Relaxed structures from a DFT study of interstitial H at the As core of the 30° Shockley partial in GaAs (F-43m)

They can include metastable forms and reference structures, such as a clean host or a free molecule. Learned potentials proposed many of the starting structures, and made any amorphous part.

The defect in the dipole's cell (As288Ga288H, charge -1), relaxed in r2SCAN:
577
Lattice="21.4436 -19.6645 0.9696 20.3312 19.6645 -0.8532 0 0 16.0337" pbc="T T T"
As 12.496 9.409 -0.362
Ga 28.732 10.258 -0.283
As 17.197 6.129 -0.185
As 24.158 6.13 -0.151
Ga 19.52 6.943 -0.15
Ga 26.464 6.953 -0.204
As 19.495 9.397 -0.163
As 26.436 9.406 -0.207
Ga 14.835 10.218 -0.234
Ga 21.814 10.216 -0.156
As 14.857 12.677 -0.206
As 21.919 2.854 -0.072
Ga 17.262 3.673 -0.118
Ga 24.223 3.678 -0.098
As 21.822 12.671 -0.12
Ga 17.191 13.488 -0.131
Ga 24.138 13.495 -0.147
As 24.18 15.95 -0.072
Ga 22.033 0.402 0.043
As 17.252 15.942 -0.045
Ga 19.585 16.773 -0.017
Ga 15.075 0.391 0.074
Ga 26.86 -2.855 0.235
As 12.776 -0.436 0.15
Ga 12.922 -2.889 0.287
As 31.643 -3.585 0.393
Ga 10.679 -6.114 0.481
Ga 31.623 -6.066 0.492
As 10.625 -3.66 0.493
As 8.389 -6.969 0.603
Ga 6.169 -2.895 0.721
H 10.975 2.88 0.655
Ga 33.999 -2.807 0.861
As 6.347 -0.428 0.854
Ga 4.055 0.412 0.946
As 41.204 -0.428 1.106
Ga 38.923 0.411 1.165
As 4.235 2.875 1.198
As 34.158 -0.366 1.28
Ga 6.575 3.709 1.28
As 6.622 6.161 1.358
Ga 34.488 3.747 1.506
As 34.527 6.188 1.535
Ga 8.954 6.939 1.559
Ga 11.33 10.256 1.617
As 32.188 2.997 1.674
As 13.693 6.125 1.725
Ga 29.91 7.008 1.671
As 29.892 9.446 1.694
Ga 27.681 3.685 1.849
As 27.624 6.141 1.79
Ga 16.025 6.948 1.805
As 16.005 9.404 1.784
As 22.967 9.394 1.845
Ga 18.333 10.217 1.838
Ga 25.277 10.214 1.808
As 25.273 12.663 1.845
As 18.438 2.855 1.911
As 25.385 2.859 1.91
Ga 13.872 3.675 1.85
Ga 20.749 3.671 1.919
As 20.684 6.124 1.862
Ga 22.997 6.942 1.853
As 18.347 12.672 1.875
Ga 20.67 13.492 1.893
As 23.223 -0.419 2.047
As 30.041 -0.408 1.953
Ga 18.569 0.402 2.049
Ga 25.521 0.406 2.008
As 11.628 2.666 2.038
As 20.723 15.948 1.976
Ga 23.046 16.782 1.956
As 16.274 -0.424 2.08
As 18.727 -16.79 2.21
Ga 21.04 -15.96 2.177
As 21.045 -3.686 2.189
Ga 16.39 -2.878 2.209
Ga 23.355 -2.87 2.19
Ga 11.611 0.2 2.22
As 21.105 -13.504 2.251
Ga 16.499 -12.669 2.311
Ga 23.423 -12.682 2.26
As 16.504 -10.221 2.333
As 23.448 -10.226 2.287
Ga 18.811 -9.406 2.29
Ga 25.771 -9.412 2.329
As 18.79 -6.955 2.273
As 25.767 -6.956 2.303
Ga 14.149 -6.149 2.342
Ga 21.1 -6.139 2.256
As 14.096 -3.701 2.291
As 28.051 -3.677 2.282
Ga 30.372 -2.82 2.318
Ga 11.87 -9.408 2.443
Ga 28.09 -6.132 2.374
Ga 32.167 0.657 2.375
As 30.448 -10.251 2.476
As 11.845 -6.962 2.457
As 32.793 -6.933 2.533
Ga 7.246 -6.178 2.636
Ga 9.536 -2.87 2.593
As 7.259 -3.742 2.709
Ga 35.136 -6.149 2.757
As 35.189 -3.693 2.843
Ga 37.547 -2.892 2.938
As 2.873 -0.416 2.942
Ga 7.499 0.385 2.894
Ga 0.577 0.414 3.011
As 37.781 -0.439 3.149
Ga 35.501 0.364 3.247
As 9.629 -0.574 3.324
As 7.749 2.839 3.273
As 35.614 2.852 3.459
As 10.157 6.081 3.582
Ga 33.376 7.002 3.552
As 12.495 9.404 3.647
Ga 10.093 3.602 3.68
Ga 31.083 3.853 3.688
As 31.05 6.267 3.678
Ga 12.493 6.929 3.703
Ga 28.737 10.225 3.725
As 28.842 2.864 3.841
As 17.199 6.127 3.827
Ga 26.466 6.95 3.802
As 19.495 9.396 3.845
As 26.433 9.398 3.801
Ga 14.829 10.22 3.776
As 14.848 12.683 3.805
As 14.993 2.83 3.894
As 21.92 2.853 3.934
Ga 17.294 3.673 3.916
Ga 24.221 3.672 3.908
As 24.161 6.125 3.855
Ga 19.519 6.943 3.859
Ga 21.813 10.214 3.853
As 21.818 12.668 3.888
Ga 17.183 13.489 3.881
Ga 24.132 13.491 3.864
As 24.17 15.946 3.942
Ga 22.057 0.401 4.037
Ga 28.914 0.384 3.977
As 17.238 15.945 3.974
Ga 19.57 16.777 3.993
As 19.762 -0.418 4.054
As 26.63 -0.42 4.054
Ga 15.152 0.369 4.105
As 22.186 -16.786 4.17
Ga 17.576 -15.966 4.231
Ga 24.517 -15.961 4.181
As 17.574 -3.692 4.21
As 24.532 -3.691 4.217
Ga 19.873 -2.87 4.181
As 12.888 -0.494 4.223
As 17.639 -13.508 4.297
As 24.581 -13.501 4.263
Ga 19.949 -12.685 4.263
Ga 26.909 -12.682 4.335
As 19.966 -10.229 4.29
As 26.947 -10.22 4.348
Ga 15.346 -9.41 4.346
Ga 22.28 -9.411 4.288
As 15.324 -6.965 4.332
As 22.267 -6.957 4.269
Ga 17.626 -6.143 4.276
Ga 24.585 -6.144 4.292
Ga 12.962 -2.936 4.336
Ga 26.848 -2.864 4.25
As 13.042 -10.226 4.421
As 29.296 -6.931 4.405
As 31.657 -3.583 4.397
Ga 29.281 -9.404 4.456
Ga 10.715 -6.214 4.517
Ga 31.627 -6.066 4.498
As 10.686 -3.79 4.541
As 8.399 -7.002 4.615
Ga 6.15 -2.88 4.74
Ga 34.037 -2.846 4.853
As 6.274 -0.413 4.881
Ga 32.25 0.653 4.858
Ga 4.003 0.417 4.982
As 41.167 -0.422 5.115
Ga 38.875 0.411 5.194
As 4.227 2.877 5.212
As 34.369 -0.432 5.274
Ga 6.579 3.686 5.276
As 6.635 6.146 5.372
Ga 34.507 3.753 5.479
As 34.533 6.191 5.534
As 32.225 2.976 5.637
Ga 8.977 6.932 5.553
Ga 11.326 10.256 5.623
As 11.383 2.756 5.712
As 13.678 6.101 5.731
Ga 29.904 7.005 5.713
As 29.894 9.437 5.719
Ga 13.719 3.633 5.823
Ga 27.672 3.685 5.828
As 27.619 6.138 5.8
Ga 16.01 6.931 5.812
As 15.998 9.391 5.79
Ga 18.326 10.206 5.846
Ga 25.275 10.203 5.817
As 30.24 -0.35 5.948
As 18.466 2.852 5.933
As 25.377 2.857 5.919
Ga 20.768 3.673 5.935
As 20.688 6.125 5.87
Ga 22.999 6.94 5.859
As 22.965 9.39 5.853
As 18.341 12.662 5.88
As 25.265 12.65 5.853
Ga 20.662 13.485 5.9
Ga 25.485 0.404 6.043
As 20.708 15.939 5.98
Ga 23.024 16.776 5.962
As 16.358 -0.435 6.092
As 23.198 -0.422 6.068
Ga 18.631 0.401 6.059
As 18.714 -16.789 6.22
Ga 21.031 -15.96 6.185
As 21.042 -3.688 6.199
Ga 16.429 -2.889 6.221
Ga 23.351 -2.872 6.2
Ga 11.609 0.314 6.186
As 21.099 -13.503 6.259
Ga 16.503 -12.668 6.314
Ga 23.419 -12.68 6.269
As 16.504 -10.221 6.342
As 23.448 -10.222 6.295
Ga 18.81 -9.406 6.298
Ga 25.772 -9.405 6.342
As 18.79 -6.955 6.282
As 25.773 -6.946 6.313
Ga 21.098 -6.139 6.265
As 14.149 -3.743 6.31
As 28.073 -3.657 6.287
Ga 30.399 -2.782 6.317
Ga 14.178 -6.186 6.359
Ga 28.101 -6.118 6.38
As 30.447 -10.256 6.485
Ga 11.891 -9.476 6.456
As 11.894 -7.053 6.467
As 32.788 -6.933 6.543
Ga 7.238 -6.204 6.636
Ga 9.553 -3.036 6.605
As 7.236 -3.767 6.715
Ga 35.129 -6.148 6.775
As 35.172 -3.689 6.877
As 2.815 -0.421 6.949
Ga 37.523 -2.878 6.955
Ga 0.545 0.419 7.011
Ga 7.34 0.398 6.953
As 9.522 -0.642 7.232
As 37.698 -0.418 7.191
Ga 35.405 0.446 7.329
As 7.753 2.831 7.286
As 35.592 2.905 7.479
Ga 10.145 3.577 7.626
As 10.153 6.067 7.589
Ga 33.381 6.97 7.569
Ga 31.084 3.727 7.676
As 31.071 6.176 7.679
Ga 12.483 6.926 7.7
As 12.492 9.402 7.652
Ga 28.73 10.23 7.734
As 28.812 2.884 7.841
As 17.197 6.127 7.832
Ga 26.463 6.941 7.813
As 26.432 9.391 7.81
Ga 14.827 10.212 7.781
As 14.851 12.673 7.81
Ga 28.997 0.441 7.913
As 14.952 2.838 7.856
Ga 17.263 3.674 7.902
Ga 24.228 3.675 7.922
As 24.157 6.125 7.866
Ga 19.518 6.941 7.865
As 19.491 9.394 7.854
Ga 21.809 10.21 7.861
As 21.81 12.663 7.897
Ga 17.183 13.484 7.885
Ga 24.123 13.482 7.871
As 24.146 15.934 7.946
As 26.696 -0.408 8.034
As 21.928 2.852 7.951
As 17.239 15.939 7.971
Ga 19.567 16.773 7.999
As 12.956 -0.469 8.127
As 19.766 -0.421 8.088
Ga 15.204 0.392 8.069
Ga 22.053 0.4 8.065
As 22.179 -16.784 8.177
Ga 17.571 -15.958 8.243
Ga 24.509 -15.953 8.187
As 17.585 -3.698 8.233
As 24.538 -3.682 8.225
Ga 19.882 -2.873 8.198
As 17.634 -13.501 8.309
As 24.579 -13.497 8.271
Ga 19.944 -12.681 8.272
Ga 26.913 -12.692 8.339
As 19.964 -10.225 8.3
Ga 22.279 -9.406 8.296
As 22.268 -6.951 8.277
Ga 17.632 -6.149 8.293
Ga 24.587 -6.136 8.299
Ga 12.99 -2.928 8.306
Ga 26.857 -2.854 8.251
As 13.047 -10.258 8.45
As 26.946 -10.227 8.357
Ga 15.348 -9.427 8.364
As 15.334 -6.981 8.359
As 29.292 -6.931 8.413
As 31.642 -3.583 8.409
Ga 29.278 -9.405 8.459
Ga 10.741 -6.31 8.49
Ga 31.621 -6.064 8.508
As 10.759 -3.905 8.5
As 8.398 -7.003 8.618
Ga 6.118 -2.898 8.744
Ga 33.999 -2.805 8.877
As 6.152 -0.429 8.91
Ga 3.908 0.429 8.99
As 41.173 -0.428 9.117
Ga 38.9 0.412 9.177
As 4.211 2.878 9.219
As 34.163 -0.364 9.297
Ga 6.581 3.662 9.284
As 6.632 6.13 9.381
Ga 34.489 3.746 9.529
Ga 8.973 6.929 9.548
As 34.527 6.187 9.565
Ga 11.324 10.256 9.625
As 11.431 2.783 9.679
As 32.189 2.996 9.694
As 13.689 6.123 9.73
Ga 29.91 6.998 9.69
As 29.897 9.433 9.713
As 9.574 -0.643 9.803
Ga 13.743 3.663 9.816
As 27.624 6.135 9.809
Ga 16.017 6.943 9.819
As 16.001 9.4 9.799
Ga 25.277 10.209 9.823
As 18.441 2.855 9.929
As 25.387 2.857 9.931
Ga 20.75 3.673 9.937
Ga 27.682 3.681 9.869
As 20.686 6.125 9.877
Ga 22.998 6.941 9.87
As 22.966 9.392 9.861
Ga 18.327 10.212 9.855
As 18.338 12.667 9.891
As 25.271 12.657 9.856
Ga 20.659 13.486 9.91
As 30.043 -0.406 9.971
Ga 25.522 0.405 10.031
As 20.699 15.939 9.992
Ga 23.015 16.772 9.971
As 16.323 -0.424 10.105
As 23.224 -0.419 10.076
Ga 11.771 0.355 10.084
Ga 18.604 0.405 10.075
As 18.713 -16.789 10.224
Ga 21.023 -15.955 10.189
As 21.048 -3.686 10.216
Ga 16.422 -2.878 10.229
Ga 23.357 -2.87 10.212
As 21.097 -13.5 10.266
Ga 16.498 -12.672 10.333
Ga 23.415 -12.677 10.273
As 23.443 -10.222 10.303
Ga 18.811 -9.407 10.312
Ga 25.767 -9.408 10.345
As 18.793 -6.955 10.3
As 25.764 -6.952 10.32
Ga 21.102 -6.139 10.278
As 14.138 -3.717 10.314
As 28.05 -3.673 10.298
Ga 30.371 -2.818 10.335
As 16.504 -10.224 10.362
Ga 14.169 -6.168 10.365
Ga 28.088 -6.127 10.387
Ga 32.17 0.656 10.394
As 30.445 -10.256 10.487
Ga 11.892 -9.469 10.475
As 11.889 -7.042 10.491
As 32.791 -6.932 10.548
Ga 9.581 -3.026 10.451
Ga 7.246 -6.187 10.641
As 7.257 -3.747 10.703
Ga 35.134 -6.15 10.773
As 35.187 -3.693 10.861
Ga 7.492 0.348 10.857
Ga 37.544 -2.892 10.957
As 2.775 -0.427 10.97
Ga 0.509 0.418 11.037
As 37.782 -0.439 11.173
Ga 35.502 0.363 11.269
As 7.789 2.797 11.278
As 35.613 2.851 11.482
Ga 10.157 3.585 11.574
As 10.157 6.077 11.584
Ga 33.378 7.004 11.59
Ga 31.086 3.853 11.709
As 31.051 6.268 11.701
Ga 12.487 6.938 11.697
As 12.494 9.411 11.657
Ga 28.74 10.232 11.737
As 17.198 6.129 11.838
Ga 26.467 6.953 11.819
As 26.436 9.401 11.816
Ga 14.829 10.222 11.79
As 14.848 12.684 11.822
As 14.939 2.85 11.865
As 28.844 2.865 11.861
Ga 17.256 3.675 11.91
Ga 24.221 3.673 11.927
As 24.161 6.127 11.873
Ga 19.519 6.942 11.873
As 19.494 9.395 11.861
Ga 21.811 10.212 11.869
As 21.816 12.666 11.902
Ga 17.183 13.489 11.9
Ga 24.13 13.488 11.874
As 24.165 15.94 11.943
Ga 28.916 0.384 11.998
As 21.919 2.854 11.953
As 17.236 15.944 11.993
Ga 19.567 16.775 12.017
As 19.754 -0.416 12.096
As 26.633 -0.419 12.076
Ga 15.128 0.397 12.073
Ga 22.051 0.402 12.068
As 22.161 -16.784 12.182
Ga 24.487 -15.95 12.183
As 17.573 -3.686 12.246
As 24.533 -3.689 12.238
Ga 19.873 -2.868 12.208
As 12.853 -0.431 12.156
Ga 17.573 -15.967 12.252
As 17.638 -13.509 12.319
As 24.572 -13.495 12.276
Ga 19.947 -12.685 12.282
Ga 26.906 -12.686 12.334
As 19.966 -10.229 12.311
Ga 22.28 -9.41 12.307
As 22.268 -6.956 12.29
Ga 17.626 -6.139 12.303
Ga 24.585 -6.141 12.311
Ga 12.953 -2.893 12.297
Ga 26.849 -2.863 12.27
As 26.944 -10.222 12.36
Ga 15.346 -9.406 12.375
As 15.324 -6.959 12.369
As 29.293 -6.923 12.416
As 31.657 -3.583 12.415
As 13.043 -10.224 12.476
Ga 29.273 -9.393 12.454
Ga 10.716 -6.199 12.479
Ga 31.627 -6.065 12.513
As 10.692 -3.769 12.481
As 8.402 -6.993 12.621
Ga 6.14 -2.881 12.741
Ga 34.037 -2.846 12.872
As 6.25 -0.42 12.859
Ga 3.98 0.407 12.946
Ga 32.253 0.652 12.878
As 41.158 -0.425 13.159
Ga 38.869 0.409 13.228
As 4.191 2.868 13.202
Ga 6.535 3.656 13.231
As 34.371 -0.434 13.296
As 6.627 6.129 13.369
Ga 34.509 3.752 13.504
Ga 8.953 6.973 13.516
As 34.536 6.191 13.564
Ga 11.33 10.257 13.634
As 9.436 -0.578 13.718
As 11.428 2.777 13.654
As 32.227 2.976 13.657
As 13.694 6.136 13.729
Ga 29.906 7.019 13.731
As 29.891 9.456 13.738
Ga 13.736 3.684 13.827
Ga 27.673 3.691 13.846
As 27.621 6.146 13.818
Ga 16.027 6.948 13.826
As 16.005 9.404 13.805
Ga 25.278 10.213 13.832
As 18.44 2.855 13.933
As 25.379 2.86 13.937
Ga 20.751 3.671 13.946
As 20.685 6.125 13.886
Ga 22.998 6.941 13.876
As 22.968 9.394 13.868
Ga 18.333 10.214 13.862
As 18.349 12.668 13.897
As 25.272 12.662 13.863
Ga 20.671 13.49 13.917
As 30.243 -0.35 13.967
As 20.725 15.944 13.997
Ga 23.047 16.778 13.977
As 16.266 -0.415 14.114
As 23.198 -0.421 14.092
Ga 11.593 0.318 14.137
Ga 18.567 0.403 14.081
Ga 25.485 0.406 14.063
As 18.713 -16.791 14.241
Ga 21.028 -15.96 14.206
As 21.041 -3.687 14.223
Ga 16.393 -2.869 14.238
Ga 23.35 -2.871 14.222
As 21.099 -13.504 14.278
Ga 16.504 -12.666 14.337
Ga 23.418 -12.68 14.285
As 23.449 -10.223 14.313
Ga 18.811 -9.405 14.32
As 18.79 -6.954 14.306
As 25.775 -6.945 14.328
Ga 21.098 -6.139 14.286
As 14.1 -3.692 14.318
As 28.075 -3.657 14.305
Ga 30.4 -2.783 14.335
As 16.505 -10.218 14.366
Ga 25.773 -9.403 14.353
Ga 14.149 -6.143 14.372
Ga 28.102 -6.118 14.397
As 30.44 -10.228 14.486
Ga 11.871 -9.404 14.488
As 11.847 -6.957 14.502
Ga 9.532 -2.863 14.482
As 32.789 -6.932 14.56
Ga 7.245 -6.178 14.644
As 7.258 -3.744 14.705
Ga 35.131 -6.147 14.793
As 35.174 -3.689 14.896
Ga 7.548 0.337 14.883
Ga 37.526 -2.88 14.977
As 2.87 -0.421 14.969
Ga 0.585 0.414 15.038
As 37.7 -0.421 15.222
Ga 9.876 3.802 15.157
As 7.666 2.818 15.272
Ga 35.407 0.443 15.353
As 35.598 2.9 15.499
As 10.142 6.17 15.584
Ga 33.373 6.995 15.585
Ga 31.085 3.733 15.693
As 31.07 6.185 15.696
Ga 12.52 6.935 15.708
Ga 28.999 0.443 15.929
As 14.942 2.845 15.863
As 28.814 2.888 15.857
As 26.7 -0.408 16.049
As 19.737 -0.418 16.096
As 22.188 -16.787 16.193
Ga 24.517 -15.958 16.202
As 17.561 -3.688 16.245
As 24.542 -3.683 16.242
Ga 19.863 -2.87 16.212
Ga 17.577 -15.961 16.265
As 17.639 -13.503 16.327
As 24.581 -13.501 16.285
Ga 19.949 -12.683 16.292
Ga 26.911 -12.688 16.335
As 19.969 -10.227 16.317
Ga 22.283 -9.408 16.314
As 22.272 -6.954 16.295
Ga 17.618 -6.141 16.306
Ga 24.591 -6.138 16.317
As 26.946 -10.225 16.367
Ga 15.339 -9.407 16.377
As 15.314 -6.958 16.367
As 29.293 -6.932 16.431
As 13.033 -10.223 16.465
Ga 29.276 -9.404 16.477
